Relaxed structures: P-3m1 MgBr2(0001) on I-42d ZnCN2(110)

8 cells of MgBr2(0001) on 3 of ZnCN2(110), with [1-100] along [1-1-1]; the film is strained by +1.6% and −2.3% in the plane and +0.7% along its normal. The learned potential PET-MAD placed the film on the substrate, for up to three pairs of terminations. DFT then relaxed up to 6 Å on each side of the interface, with the rest of the substrate held and the rest of the film rigid, and the same atoms of each slab alone.

The interface (48 Br, 36 C, 24 Mg, 72 N and 36 Zn atoms), relaxed in r2SCAN+rVV10:
216
Lattice="-2.7246 6.1467 0 -13.6229 -6.1467 0 0 0 48" pbc="T T F"
N -12.647 1.429 6.524
N -7.197 1.429 6.524
N -1.748 1.429 6.524
C -14.275 -4.321 6.752
C -11.551 1.826 6.752
C -6.102 1.826 6.752
N -13.116 -3.891 6.96
N -10.391 2.255 6.96
N -4.942 2.255 6.96
Zn -13.021 -2.035 7.34
Zn -7.572 -2.035 7.34
N -14.557 -0.874 7.276
N -9.108 -0.874 7.276
N -3.659 -0.874 7.276
Zn -4.847 4.112 7.34
Zn -11.581 -4.994 7.4
Zn -8.857 1.152 7.4
Zn -3.408 1.152 7.4
C -15.678 -1.209 7.629
C -10.229 -1.209 7.629
C -4.779 -1.209 7.629
N -11.334 -1.469 8.066
N -5.885 -1.469 8.066
N -3.16 4.678 8.066
N -11.38 -4.729 9.455
N -8.655 1.418 9.455
N -3.206 1.418 9.455
C -12.987 1.137 9.849
C -7.538 1.137 9.849
C -2.088 1.137 9.849
Zn -11.578 -1.175 10.05
Zn -6.129 -1.175 10.05
Zn -3.405 4.971 10.05
N -11.866 0.795 10.203
N -6.417 0.795 10.203
N -0.967 0.795 10.203
N -13.195 -2.3 10.298
N -7.746 -2.3 10.298
N -5.021 3.847 10.298
Zn -12.958 -4.306 10.542
Zn -10.234 1.841 10.542
Zn -4.785 1.841 10.542
C -14.302 -1.924 10.659
C -8.853 -1.924 10.659
C -6.128 4.223 10.659
N -15.405 -1.599 11.062
N -9.956 -1.599 11.062
N -4.506 -1.599 11.062
N -12.694 -4.532 12.53
N -9.97 1.614 12.53
N -4.52 1.614 12.53
C -11.579 -4.198 12.915
C -8.855 1.948 12.915
C -3.406 1.948 12.915
Zn -10.217 -1.816 13.047
Zn -4.768 -1.816 13.047
Zn -2.043 4.331 13.047
N -10.465 -3.813 13.249
N -7.74 2.333 13.249
N -2.291 2.333 13.249
N -11.827 -0.74 13.404
N -6.378 -0.74 13.404
N -3.654 5.407 13.404
Zn -11.579 1.258 13.606
Zn -6.13 1.257 13.606
Zn -0.681 1.258 13.606
C -12.942 -1.125 13.738
C -7.493 -1.125 13.738
C -4.768 5.022 13.738
N -14.056 -1.459 14.123
N -8.607 -1.459 14.123
N -5.883 4.688 14.123
N -14.056 -4.688 15.603
N -11.332 1.459 15.603
N -5.883 1.459 15.603
C -12.942 -5.022 15.988
C -10.217 1.125 15.988
C -4.768 1.125 15.988
Zn -14.304 -1.258 16.121
Zn -8.855 -1.258 16.121
Zn -3.406 -1.257 16.121
N -14.552 0.74 16.322
N -9.103 0.74 16.322
N -3.654 0.74 16.322
N -10.465 -2.333 16.478
N -7.74 3.813 16.478
N -2.291 3.813 16.478
Zn -10.217 -4.331 16.679
Zn -7.493 1.816 16.679
Zn -2.043 1.816 16.679
C -11.579 -1.948 16.811
C -6.13 -1.948 16.811
C -3.406 4.198 16.811
N -12.694 -1.615 17.197
N -7.245 -1.614 17.197
N -4.52 4.532 17.197
N -12.673 1.601 18.663
N -7.225 1.603 18.666
N -1.774 1.602 18.664
C -14.295 -4.214 19.075
C -11.569 1.932 19.069
C -6.12 1.928 19.074
Zn -12.962 -1.826 19.197
Zn -7.519 -1.825 19.198
Zn -4.79 4.312 19.198
N -13.19 -3.832 19.447
N -10.463 2.315 19.433
N -5.013 2.307 19.443
N -14.585 -0.768 19.51
N -9.137 -0.761 19.517
N -3.683 -0.771 19.511
Zn -11.565 -4.946 19.698
Zn -8.841 1.209 19.713
Zn -3.39 1.198 19.703
C -15.71 -1.117 19.856
C -10.263 -1.108 19.86
C -4.811 -1.112 19.853
N -5.931 -1.388 20.249
N -11.381 -1.391 20.258
N -3.203 4.744 20.254
N -11.304 -4.676 21.687
N -8.565 1.493 21.7
N -3.117 1.464 21.694
C -12.92 1.205 22.121
C -7.46 1.207 22.128
C -2.007 1.189 22.118
Zn -11.537 -1.159 22.316
Zn -6.094 -1.175 22.305
Zn -3.367 4.96 22.309
Zn -12.976 -4.152 22.468
N -6.347 0.847 22.491
N -0.889 0.838 22.474
N -11.808 0.859 22.49
Zn -10.24 1.969 22.52
Zn -4.792 1.977 22.481
N -13.028 -2.281 22.809
N -7.604 -2.294 22.757
N -4.887 3.854 22.764
C -14.201 -1.846 22.946
C -8.743 -1.785 22.896
C -6.043 4.321 22.919
N -15.307 -1.456 23.133
N -4.404 -1.39 23.126
N -9.805 -1.284 23.076
Br -10.294 1.425 25.834
Br -14.05 -3.949 25.887
Br -10.66 -2.451 25.924
Br -7.221 -0.87 25.882
Br -13.7 -0.097 25.894
Br -3.83 0.694 25.857
Br -6.886 2.938 25.898
Br -3.502 4.519 25.921
Mg -12.804 -2.158 27.408
Mg -9.387 -0.632 27.366
Mg -15.869 0.156 27.405
Mg -5.992 0.925 27.397
Mg -12.472 1.682 27.405
Mg -2.6 2.467 27.399
Mg -9.05 3.224 27.372
Mg -5.651 4.763 27.39
Br -11.908 -4.208 28.927
Br -8.477 -2.671 28.887
Br -14.959 -1.892 28.908
Br -5.082 -1.121 28.886
Br -11.54 -0.35 28.89
Br -1.696 0.424 28.901
Br -8.169 1.174 28.888
Br -4.753 2.717 28.915
Br -14.064 -3.917 32.207
Br -10.658 -2.38 32.207
Br -7.252 -0.844 32.207
Br -13.723 -0.075 32.207
Br -3.847 0.693 32.207
Br -10.318 1.461 32.207
Br -6.912 2.998 32.207
Br -3.506 4.535 32.207
Mg -12.817 -2.121 33.711
Mg -9.411 -0.584 33.711
Mg -15.882 0.184 33.711
Mg -6.006 0.952 33.711
Mg -12.476 1.721 33.711
Mg -2.6 2.489 33.711
Mg -9.071 3.257 33.711
Mg -5.665 4.794 33.711
Br -11.912 -4.168 35.215
Br -8.506 -2.632 35.215
Br -14.977 -1.863 35.215
Br -5.1 -1.095 35.215
Br -11.571 -0.327 35.215
Br -1.694 0.442 35.215
Br -8.165 1.21 35.215
Br -4.759 2.747 35.215
Br -14.086 -3.899 38.519
Br -10.68 -2.362 38.519
Br -7.274 -0.825 38.519
Br -13.745 -0.057 38.519
Br -3.868 0.711 38.519
Br -10.339 1.48 38.519
Br -6.933 3.016 38.519
Br -3.528 4.553 38.519
Mg -13.182 -5.942 40.023
Mg -9.777 -4.405 40.023
Mg -6.371 -2.869 40.023
Mg -12.842 -2.101 40.023
Mg -2.965 -1.332 40.023
Mg -9.436 -0.564 40.023
Mg -6.03 0.973 40.023
Mg -2.625 2.51 40.023
Br -11.936 -4.145 41.534
Br -8.53 -2.608 41.534
Br -15.001 -1.84 41.534
Br -5.125 -1.071 41.534
Br -11.595 -0.303 41.534
Br -1.719 0.465 41.534
Br -8.19 1.234 41.534
Br -4.784 2.77 41.534

The strained slab of P-3m1 MgBr2(0001) alone (48 Br and 24 Mg atoms), relaxed in r2SCAN+rVV10:
72
Lattice="-2.7246 6.1467 0 -13.6229 -6.1467 0 0 0 28.8" pbc="T T F"
Br -14.05 -3.963 6.61
Br -10.645 -2.422 6.611
Br -7.24 -0.886 6.612
Br -13.71 -0.121 6.61
Br -3.834 0.649 6.611
Br -10.303 1.417 6.612
Br -6.899 2.955 6.612
Br -3.494 4.489 6.609
Mg -12.808 -2.161 8.12
Mg -9.401 -0.622 8.122
Mg -15.872 0.143 8.118
Mg -5.995 0.913 8.122
Mg -12.467 1.681 8.119
Mg -2.589 2.449 8.12
Mg -9.061 3.219 8.122
Mg -5.655 4.753 8.117
Br -11.902 -4.208 9.621
Br -8.498 -2.67 9.622
Br -14.968 -1.902 9.622
Br -5.089 -1.133 9.623
Br -11.563 -0.364 9.623
Br -1.685 0.402 9.62
Br -8.155 1.174 9.623
Br -4.75 2.71 9.622
Br -14.135 -3.889 12.864
Br -10.729 -2.352 12.864
Br -7.323 -0.816 12.864
Br -13.794 -0.047 12.864
Br -3.918 0.721 12.864
Br -10.389 1.489 12.864
Br -6.983 3.026 12.864
Br -3.577 4.563 12.864
Mg -13.229 -5.935 14.367
Mg -9.823 -4.398 14.367
Mg -6.417 -2.861 14.367
Mg -12.888 -2.093 14.367
Mg -3.011 -1.325 14.367
Mg -9.482 -0.556 14.367
Mg -6.077 0.98 14.367
Mg -2.671 2.517 14.367
Br -11.982 -4.141 15.871
Br -8.577 -2.604 15.871
Br -15.048 -1.836 15.871
Br -5.171 -1.067 15.871
Br -11.642 -0.299 15.871
Br -1.765 0.469 15.871
Br -8.236 1.238 15.871
Br -4.83 2.774 15.871
Br -14.156 -3.871 19.176
Br -10.751 -2.334 19.176
Br -7.345 -0.798 19.176
Br -13.816 -0.029 19.176
Br -3.939 0.739 19.176
Br -10.41 1.507 19.176
Br -7.004 3.044 19.176
Br -3.599 4.581 19.176
Mg -13.254 -5.914 20.679
Mg -9.848 -4.378 20.679
Mg -6.442 -2.841 20.679
Mg -12.913 -2.073 20.679
Mg -3.036 -1.304 20.679
Mg -9.507 -0.536 20.679
Mg -6.102 1.001 20.679
Mg -2.696 2.537 20.679
Br -12.007 -4.117 22.191
Br -8.601 -2.58 22.191
Br -15.072 -1.812 22.191
Br -5.196 -1.044 22.191
Br -11.666 -0.275 22.191
Br -1.79 0.493 22.191
Br -8.261 1.261 22.191
Br -4.855 2.798 22.191
